Relaxed crystal structures

CoSbS (P3m1), relaxed in r2SCAN:
{"group": "P3m1", "cell": {"a": 3.18, "c": 6.932}, "sites": [["Co", "1a", 0, 0, 0], ["Sb", "1b", "1/3", "2/3", 0.3037], ["S", "1c", "2/3", "1/3", 0.8392]]}

CoSbS (R3m), relaxed in r2SCAN:
{"group": "R3m", "cell": {"a": 3.716, "c": 14.213}, "sites": [["Co", "3a", 0, 0, 0], ["Sb", "3a", 0, 0, 0.4192], ["S", "3a", 0, 0, 0.5934]]}
